Relaxed surfaces of SbPGe4Te4 (R3m)

Miller indices refer to the conventional cell with roughly a = 4.1 Å, c = 54.0 Å. A slab's termination, or an adsorbate's site, needn't be the most stable one. Unless it was free, the lattice is the bulk crystal's, which may come from another functional.

A (0001) slab (4 Ge, 1 P, 1 Sb and 4 Te atoms), relaxed in r2SCAN with the first 4 atoms held:
10
Lattice="4.1064 0 0 -2.0532 3.5562 0 0 0 30.2155" pbc="T T F"
Te 0 0 11.715
Ge 0 2.371 14.024
Te 2.053 1.185 15.499
Ge 0 0 17.815
Sb 0 0 7.138
P 0 2.371 8.41
Ge 2.053 1.185 10.25
Te 0 2.371 19.267
Ge 2.053 1.185 21.676
Te 0 0 23.117

A (11-20) slab (20 Ge, 5 P, 5 Sb and 20 Te atoms), relaxed in r2SCAN with the first 10 atoms held:
50
Lattice="7.1124 0 0 2.3708 18.6806 0 0 0 22.4927" pbc="T T F"
Sb 7.112 0.112 11.246
P 2.371 1.383 11.246
Ge 4.742 3.211 11.246
Te 7.112 4.687 11.246
Ge 2.371 6.996 11.246
Te 4.742 8.471 11.246
Ge 7.112 10.787 11.246
Te 2.371 12.255 11.246
Ge 4.742 14.589 11.246
Te 7.112 16.047 11.246
Te 6.992 4.621 7.045
Te 7.088 15.893 7.039
Te 4.64 8.389 7.129
Te 2.263 12.206 7.128
Ge 2.477 6.961 7.296
Ge 7.241 10.712 7.336
Ge 4.933 14.468 7.29
P 2.185 1.308 7.495
Ge 4.928 3.112 7.511
Sb 2.536 18.627 7.497
Ge 1.148 3.158 8.973
Ge 8.281 14.47 9.016
Te 3.415 4.884 9.106
Ge 5.895 6.905 9.099
Te 8.187 8.624 9.14
Ge 3.507 10.71 9.065
Te 5.829 12.386 9.134
Te 3.489 16.117 9.109
Sb 3.535 0.009 9.276
P 5.803 1.454 9.28
Sb 3.535 0.009 13.217
P 5.803 1.454 13.212
Te 3.415 4.884 13.387
Ge 5.895 6.905 13.394
Te 8.187 8.624 13.353
Ge 3.507 10.71 13.428
Te 5.829 12.386 13.359
Te 3.489 16.117 13.384
Ge 1.148 3.158 13.519
Ge 8.281 14.47 13.477
P 2.185 1.308 14.997
Ge 4.928 3.112 14.981
Sb 2.536 18.627 14.996
Ge 2.477 6.961 15.196
Ge 7.241 10.712 15.157
Ge 4.933 14.468 15.203
Te 6.992 4.621 15.448
Te 4.64 8.389 15.364
Te 2.263 12.206 15.365
Te 7.088 15.893 15.453

A (1 0 -1 10) slab (16 Ge, 4 P, 4 Sb and 16 Te atoms), relaxed in r2SCAN with the first 20 atoms held:
40
Lattice="4.1064 0 0 0 22.1243 0 0 0 23.8396" pbc="T T F"
Sb 2.053 2 10.143
Ge 2.053 14.824 10.428
Ge 2.053 19.305 10.393
P 0 3.708 10.463
Ge 2.053 5.887 10.484
Ge 2.053 10.353 10.458
Te 0 16.698 10.643
Te 0 21.171 10.613
Te 0 7.768 10.694
Te 0 12.233 10.669
Sb 0 3.905 13.145
Ge 0 16.73 13.431
Ge 0 21.21 13.396
P 2.053 5.614 13.465
Ge 0 7.792 13.487
Ge 0 12.258 13.461
Te 2.053 0.952 13.615
Te 2.053 18.604 13.646
Te 2.053 9.673 13.697
Te 2.053 14.139 13.671
P 2.053 1.552 7.624
Te 2.053 5.653 7.592
Te 2.053 14.428 7.636
Te 2.053 18.916 7.637
Sb 0 22.039 7.645
Te 2.053 9.991 7.66
Ge 0 17.087 7.839
Ge 0 3.89 7.925
Ge 0 8.155 7.908
Ge 0 12.599 7.867
P 0 7.569 15.993
Sb 2.053 5.974 16.074
Ge 2.053 1.363 16.331
Te 0 20.781 16.347
Te 0 3.164 16.353
Ge 2.053 9.958 16.438
Te 0 11.794 16.444
Ge 2.053 14.491 16.413
Te 0 16.312 16.437
Ge 2.053 18.955 16.368

A (10-17) slab (16 Ge, 4 P, 4 Sb and 16 Te atoms), relaxed in r2SCAN with the first 14 atoms held:
40
Lattice="4.1064 0 0 -2.0532 20.4407 0 0 0 27.1371" pbc="T T F"
Sb 0 0.102 11.474
Te 0 17.553 11.505
P 2.053 1.745 12.041
Ge 0 3.897 12.382
Te 2.053 5.727 12.866
Ge 0 8.318 13.012
Te 2.053 10.147 13.497
Ge 0 12.746 13.64
Te 2.053 14.568 14.128
Ge 0 17.183 14.263
Sb 2.053 1.546 14.724
Te 2.053 18.997 14.755
P 0 3.189 15.291
Ge 2.053 5.341 15.632
Ge 0 9.083 7.341
Te 2.053 10.881 7.523
Ge 0 13.781 8.008
Te 2.053 15.581 8.242
Sb 0 18.771 8.729
P 2.053 20.423 8.91
Te 0 4.065 9.462
Ge 2.053 2.263 9.566
Ge 2.053 6.434 10.119
Te 0 8.354 10.093
Ge 2.053 10.956 10.478
Te 0 12.87 10.675
Ge 2.053 15.619 11.15
Te 0 7.256 15.883
Ge 2.053 9.923 16.582
Te 0 11.815 16.727
Ge 2.053 14.509 17.12
Te 0 16.342 17.18
Ge 2.053 19.048 17.51
Te 2.053 0.411 17.746
Sb 0 3.229 17.912
P 2.053 4.838 18.053
Ge 0 7.121 18.679
Te 2.053 8.898 19.196
Ge 0 11.932 19.53
Te 2.053 13.731 19.837
